Relaxed structures from a DFT study of NH2 adsorbed on Ru(0001) precovered with 9.8 NH per nm²

They can include metastable forms and reference structures, such as a clean host or a free molecule. Learned potentials proposed many of the starting structures, and made any amorphous part.

A slab (H12N11Ru64), relaxed in rev-vdW-DF2 with the first 32 atoms held:
87
Lattice="10.8425 0 0 -5.4212 9.3898 0 0 0 22.5" pbc="T T F"
Ru 0 1.565 6
Ru 2.711 1.565 6
Ru 5.421 1.565 6
Ru 8.132 1.565 6
Ru -1.355 3.912 6
Ru 1.355 3.912 6
Ru 4.066 3.912 6
Ru 6.777 3.912 6
Ru -2.711 6.26 6
Ru 0 6.26 6
Ru 2.711 6.26 6
Ru 5.421 6.26 6
Ru -4.066 8.607 6
Ru -1.355 8.607 6
Ru 1.355 8.607 6
Ru 4.066 8.607 6
Ru 1.355 0.783 8.138
Ru 4.066 0.783 8.138
Ru 6.777 0.783 8.138
Ru 9.487 0.783 8.138
Ru 0 3.13 8.138
Ru 2.711 3.13 8.138
Ru 5.421 3.13 8.138
Ru 8.132 3.13 8.138
Ru -1.355 5.477 8.138
Ru 1.355 5.477 8.138
Ru 4.066 5.477 8.138
Ru 6.777 5.477 8.138
Ru -2.711 7.825 8.138
Ru 0 7.825 8.138
Ru 2.711 7.825 8.138
Ru 5.421 7.825 8.138
Ru 5.405 1.572 10.219
Ru -1.353 3.915 10.235
Ru 1.353 3.907 10.247
Ru 4.068 3.924 10.225
Ru -2.729 6.284 10.245
Ru -1.398 8.608 10.242
Ru 4.087 8.622 10.242
Ru -0.014 1.55 10.266
Ru 2.728 1.566 10.292
Ru 8.168 1.563 10.252
Ru 6.761 3.932 10.3
Ru -0.002 6.255 10.275
Ru 2.719 6.252 10.274
Ru 5.413 6.275 10.261
Ru -4.071 8.573 10.269
Ru 1.366 8.592 10.26
Ru 6.742 0.83 12.268
Ru 8.143 3.086 12.327
Ru 1.364 0.871 12.43
Ru 5.437 3.116 12.448
Ru -1.338 5.416 12.428
Ru 4.054 5.439 12.428
Ru 6.792 5.45 12.442
Ru 2.64 7.798 12.42
Ru 4.112 0.782 12.476
Ru 9.406 0.903 12.504
Ru 2.683 3.111 12.462
Ru 0.082 3.164 12.456
Ru 1.306 5.553 12.528
Ru 0.065 7.828 12.473
Ru 5.378 7.855 12.524
Ru -2.683 7.823 12.55
N 3.935 8.678 13.642
N 5.55 1.563 13.695
N 4.04 3.887 13.668
N -0.061 4.686 13.748
N -2.67 6.138 13.688
N 5.393 6.211 13.665
N -1.272 8.617 13.704
N -4.078 8.718 13.671
N 1.377 2.328 13.764
N 1.383 7.105 13.793
N 8.722 2.119 14.107
H 5.461 1.576 14.72
H 7.973 1.697 14.665
H -1.421 2.546 14.721
H 4.072 3.869 14.695
H -2.652 6.128 14.717
H 5.4 6.191 14.694
H -1.249 8.617 14.733
H -4.085 8.747 14.7
H 3.902 8.68 14.67
H 1.368 2.341 14.792
H -0.07 4.689 14.777
H 1.387 7.128 14.82

A slab (H12N11Ru64), relaxed in rev-vdW-DF2 with the first 32 atoms held:
87
Lattice="10.8425 0 0 -5.4212 9.3898 0 0 0 22.5" pbc="T T F"
Ru 0 1.565 6
Ru 2.711 1.565 6
Ru 5.421 1.565 6
Ru 8.132 1.565 6
Ru -1.355 3.912 6
Ru 1.355 3.912 6
Ru 4.066 3.912 6
Ru 6.777 3.912 6
Ru -2.711 6.26 6
Ru 0 6.26 6
Ru 2.711 6.26 6
Ru 5.421 6.26 6
Ru -4.066 8.607 6
Ru -1.355 8.607 6
Ru 1.355 8.607 6
Ru 4.066 8.607 6
Ru 1.355 0.783 8.138
Ru 4.066 0.783 8.138
Ru 6.777 0.783 8.138
Ru 9.487 0.783 8.138
Ru 0 3.13 8.138
Ru 2.711 3.13 8.138
Ru 5.421 3.13 8.138
Ru 8.132 3.13 8.138
Ru -1.355 5.477 8.138
Ru 1.355 5.477 8.138
Ru 4.066 5.477 8.138
Ru 6.777 5.477 8.138
Ru -2.711 7.825 8.138
Ru 0 7.825 8.138
Ru 2.711 7.825 8.138
Ru 5.421 7.825 8.138
Ru 2.689 1.568 10.231
Ru 8.149 1.57 10.231
Ru 4.054 3.902 10.234
Ru 6.785 3.908 10.233
Ru -2.71 6.262 10.229
Ru 2.709 6.268 10.233
Ru -0.004 1.545 10.264
Ru 5.418 1.576 10.304
Ru -1.387 3.931 10.284
Ru 1.383 3.929 10.282
Ru -0.006 6.225 10.271
Ru 5.417 6.265 10.339
Ru -4.062 8.626 10.252
Ru -1.375 8.6 10.261
Ru 1.373 8.597 10.258
Ru 4.054 8.625 10.254
Ru 0.001 3.113 12.302
Ru 0.001 7.898 12.32
Ru 2.728 3.107 12.446
Ru 8.111 3.109 12.443
Ru 5.42 3.164 12.439
Ru 4.05 5.47 12.426
Ru 6.791 5.472 12.423
Ru -2.703 7.809 12.419
Ru 2.701 7.812 12.42
Ru 4.139 0.721 12.475
Ru 6.705 0.722 12.468
Ru 1.377 0.783 12.546
Ru 9.465 0.784 12.548
Ru -1.272 5.429 12.494
Ru 1.268 5.43 12.49
Ru 5.423 7.806 12.459
N -2.656 6.251 13.634
N 2.655 6.25 13.631
N 2.806 1.556 13.69
N 8.036 1.559 13.688
N 0.002 1.703 13.71
N 4.063 3.927 13.677
N 6.777 3.929 13.675
N -4.033 8.536 13.697
N 4.035 8.536 13.696
N 0.003 9.28 13.793
N 0 5.33 14.139
H 0 1.618 14.736
H 2.808 1.566 14.719
H 8.034 1.571 14.717
H 4.068 3.928 14.704
H 6.772 3.931 14.703
H 0.003 4.477 14.704
H -2.669 6.237 14.661
H 0 6.163 14.739
H 2.666 6.233 14.658
H -4.026 8.525 14.727
H 4.035 8.519 14.725
H 0.008 9.34 14.818

A slab (H12N11Ru64), relaxed in rev-vdW-DF2 with the first 32 atoms held:
87
Lattice="10.8425 0 0 -5.4212 9.3898 0 0 0 22.5" pbc="T T F"
Ru 0 1.565 6
Ru 2.711 1.565 6
Ru 5.421 1.565 6
Ru 8.132 1.565 6
Ru -1.355 3.912 6
Ru 1.355 3.912 6
Ru 4.066 3.912 6
Ru 6.777 3.912 6
Ru -2.711 6.26 6
Ru 0 6.26 6
Ru 2.711 6.26 6
Ru 5.421 6.26 6
Ru -4.066 8.607 6
Ru -1.355 8.607 6
Ru 1.355 8.607 6
Ru 4.066 8.607 6
Ru 1.355 0.783 8.138
Ru 4.066 0.783 8.138
Ru 6.777 0.783 8.138
Ru 9.487 0.783 8.138
Ru 0 3.13 8.138
Ru 2.711 3.13 8.138
Ru 5.421 3.13 8.138
Ru 8.132 3.13 8.138
Ru -1.355 5.477 8.138
Ru 1.355 5.477 8.138
Ru 4.066 5.477 8.138
Ru 6.777 5.477 8.138
Ru -2.711 7.825 8.138
Ru 0 7.825 8.138
Ru 2.711 7.825 8.138
Ru 5.421 7.825 8.138
Ru -1.357 3.892 10.248
Ru 1.361 3.924 10.225
Ru 6.763 3.914 10.239
Ru -2.729 6.241 10.242
Ru 1.378 8.605 10.239
Ru 4.062 8.582 10.247
Ru -0.005 1.569 10.263
Ru 2.711 1.576 10.28
Ru 5.425 1.582 10.257
Ru 8.119 1.56 10.288
Ru 4.078 3.897 10.281
Ru 0.016 6.251 10.27
Ru 2.699 6.282 10.286
Ru 5.429 6.272 10.253
Ru -4.091 8.607 10.252
Ru -1.336 8.624 10.262
Ru 1.418 0.742 12.342
Ru -1.373 5.557 12.337
Ru -2.662 7.766 12.304
Ru 6.721 0.751 12.433
Ru 9.505 0.856 12.438
Ru -0.059 3.095 12.433
Ru 2.676 3.117 12.42
Ru 6.813 5.488 12.428
Ru 5.479 7.858 12.449
Ru 3.936 0.766 12.52
Ru 5.446 3.108 12.527
Ru 8.207 3.108 12.451
Ru 1.312 5.465 12.455
Ru 4.077 5.492 12.55
Ru -0.087 7.754 12.473
Ru 2.691 7.852 12.537
N 5.378 1.498 13.676
N 4.027 3.85 13.688
N 1.274 3.858 13.657
N 6.905 3.934 13.676
N 2.636 6.256 13.705
N 5.548 6.328 13.694
N 1.255 8.596 13.681
N 4.153 8.707 13.671
N -1.342 2.347 13.774
N -1.449 6.998 13.768
N 2.549 0.651 14.116
H 2.533 1.466 14.738
H 5.382 1.506 14.705
H 1.283 3.876 14.685
H 4.038 3.85 14.719
H 6.9 3.931 14.705
H 2.643 6.263 14.735
H 5.543 6.317 14.723
H 1.257 8.615 14.71
H 4.146 8.717 14.7
H -2.888 9.174 14.662
H -1.318 2.359 14.8
H -1.415 6.966 14.792

A slab (H10N10Ru64), relaxed in rev-vdW-DF2 with the first 32 atoms held:
84
Lattice="10.8425 0 0 -5.4212 9.3898 0 0 0 22.5" pbc="T T F"
Ru 0 1.565 6
Ru 2.711 1.565 6
Ru 5.421 1.565 6
Ru 8.132 1.565 6
Ru -1.355 3.912 6
Ru 1.355 3.912 6
Ru 4.066 3.912 6
Ru 6.777 3.912 6
Ru -2.711 6.26 6
Ru 0 6.26 6
Ru 2.711 6.26 6
Ru 5.421 6.26 6
Ru -4.066 8.607 6
Ru -1.355 8.607 6
Ru 1.355 8.607 6
Ru 4.066 8.607 6
Ru 1.355 0.783 8.138
Ru 4.066 0.783 8.138
Ru 6.777 0.783 8.138
Ru 9.487 0.783 8.138
Ru 0 3.13 8.138
Ru 2.711 3.13 8.138
Ru 5.421 3.13 8.138
Ru 8.132 3.13 8.138
Ru -1.355 5.477 8.138
Ru 1.355 5.477 8.138
Ru 4.066 5.477 8.138
Ru 6.777 5.477 8.138
Ru -2.711 7.825 8.138
Ru 0 7.825 8.138
Ru 2.711 7.825 8.138
Ru 5.421 7.825 8.138
Ru -0.009 1.563 10.25
Ru 5.411 1.564 10.23
Ru 8.156 1.573 10.228
Ru -1.358 3.907 10.239
Ru 4.063 3.925 10.226
Ru -2.729 6.285 10.246
Ru -1.396 8.606 10.247
Ru 4.083 8.63 10.234
Ru 2.731 1.565 10.295
Ru 1.348 3.901 10.253
Ru 6.766 3.924 10.294
Ru -0.002 6.246 10.275
Ru 2.719 6.25 10.277
Ru 5.408 6.271 10.262
Ru -4.067 8.567 10.267
Ru 1.36 8.598 10.269
Ru 6.797 0.841 12.32
Ru 8.149 3.081 12.311
Ru 9.408 0.834 12.365
Ru 1.357 0.862 12.424
Ru 5.438 3.124 12.444
Ru -1.34 5.396 12.433
Ru 4.053 5.439 12.433
Ru 6.787 5.439 12.447
Ru 2.646 7.809 12.434
Ru 4.112 0.774 12.472
Ru 0.023 3.127 12.518
Ru 2.671 3.101 12.466
Ru 1.302 5.538 12.527
Ru 0.07 7.816 12.472
Ru 5.374 7.847 12.532
Ru -2.681 7.816 12.553
N 5.551 1.568 13.682
N 4.033 3.88 13.668
N -2.671 6.127 13.689
N 5.389 6.205 13.676
N -1.265 8.612 13.701
N -4.079 8.711 13.672
N 3.932 8.726 13.662
N 1.372 2.312 13.771
N -0.062 4.683 13.764
N 1.388 7.093 13.794
H 5.534 1.579 14.708
H 4.066 3.86 14.695
H -2.658 6.109 14.718
H 5.394 6.176 14.704
H -1.235 8.614 14.729
H -4.087 8.748 14.7
H 3.902 8.69 14.689
H 1.37 2.306 14.798
H -0.087 4.696 14.791
H 1.392 7.125 14.82
